Relaxed surfaces of SmNiBi2 (P21/m)

Miller indices refer to the conventional cell with roughly a = 4.6 Å, b = 4.5 Å, c = 9.7 Å, beta = 91.6°. A slab's termination, or an adsorbate's site, needn't be the most stable one. Unless it was free, the lattice is the bulk crystal's, which may come from another functional.

A (001) slab (4 Bi, 2 Ni and 2 Sm atoms), relaxed in RPBE with the first 4 atoms held:
8
Lattice="4.5676 0 0 0 4.7043 0 0 0 22.5251" pbc="T T F"
Bi 1.142 3.781 6.395
Bi 3.426 1.202 6.466
Sm 3.426 3.638 9.116
Bi 1.142 1.391 9.962
Ni 3.426 0.937 11.415
Ni 1.142 3.795 11.401
Bi 3.426 3.422 12.95
Sm 1.142 1.152 13.249

A (001) slab with C added as an adsorbate (8 Bi, 1 C, 4 Ni and 4 Sm atoms), relaxed in RPBE with the first 8 atoms held:
17
Lattice="4.5676 4.7043 0 -4.5676 4.7043 0 0 0 22.5251" pbc="T T F"
Bi -3.426 3.781 6.395
Bi 1.142 3.781 6.395
Bi -1.142 1.202 6.466
Bi -1.142 5.906 6.466
Sm -1.142 3.638 9.116
Sm 3.426 3.638 9.116
Bi 1.142 1.391 9.962
Bi 1.142 6.095 9.962
Ni 1.149 3.782 11.13
Ni -3.429 3.735 11.535
Ni -1.145 5.778 11.452
Ni 3.428 5.768 11.45
Bi -1.077 3.486 12.867
Bi 3.359 3.487 12.88
Sm 1.142 5.903 13.309
Sm 1.141 1.178 13.361
C -3.425 3.539 13.667

A (001) slab with CH3 added as an adsorbate (8 Bi, 1 C, 3 H, 4 Ni and 4 Sm atoms), relaxed in RPBE with the first 8 atoms held:
20
Lattice="4.5676 4.7043 0 -4.5676 4.7043 0 0 0 22.5251" pbc="T T F"
Bi -3.426 3.781 6.395
Bi 1.142 3.781 6.395
Bi -1.142 1.202 6.466
Bi -1.142 5.906 6.466
Sm -1.142 3.638 9.116
Sm 3.426 3.638 9.116
Bi 1.142 1.391 9.962
Bi 1.142 6.095 9.962
Ni -3.445 3.821 11.347
Ni 1.134 3.8 11.384
Ni -1.171 5.677 11.4
Ni 3.452 5.66 11.383
Bi -1.156 3.391 12.803
Bi -1.152 8.101 12.821
Sm -3.438 5.831 13.254
Sm 1.132 5.852 13.478
C 1.065 5.48 15.916
H 1.304 4.45 16.238
H 0.076 5.718 16.349
H 1.789 6.138 16.434

A (001) slab with CH3 added as an adsorbate (8 Bi, 1 C, 3 H, 4 Ni and 4 Sm atoms), relaxed in RPBE with the first 10 atoms held:
20
Lattice="4.5676 4.7043 0 -4.5676 4.7043 0 0 0 22.5251" pbc="T T F"
Sm -3.426 5.823 6.804
Sm 1.142 5.823 6.804
Bi -1.142 3.39 7.122
Bi -1.142 8.095 7.122
Ni -3.426 3.808 8.704
Ni 1.142 3.808 8.704
Ni -1.142 5.6 8.685
Ni 3.426 5.6 8.685
Bi 1.142 1.391 10.063
Bi 1.142 6.095 10.063
Sm -1.167 3.658 10.83
Sm 3.452 3.655 10.827
Bi -0.789 5.956 13.406
Bi 3.064 5.954 13.397
Bi 1.133 3.04 13.648
Bi -3.429 3.86 13.56
C 1.098 3.336 15.961
H 0.073 3.597 16.241
H 1.799 4.138 16.213
H 1.404 2.382 16.403

A (001) slab (8 Bi, 4 Ni and 4 Sm atoms), relaxed in RPBE with the first 8 atoms held:
16
Lattice="4.5676 4.7043 0 -4.5676 4.7043 0 0 0 22.5251" pbc="T T F"
Bi -3.426 3.781 6.395
Bi 1.142 3.781 6.395
Bi -1.142 1.202 6.466
Bi -1.142 5.906 6.466
Sm -1.142 3.638 9.116
Sm 3.426 3.638 9.116
Bi 1.142 1.391 9.962
Bi 1.142 6.095 9.962
Ni -3.429 3.799 11.394
Ni 1.145 3.8 11.394
Ni 3.426 5.649 11.416
Ni -1.142 5.655 11.418
Bi -1.142 3.424 12.939
Bi -1.142 8.128 12.945
Sm -3.426 5.858 13.247
Sm 1.142 5.858 13.247
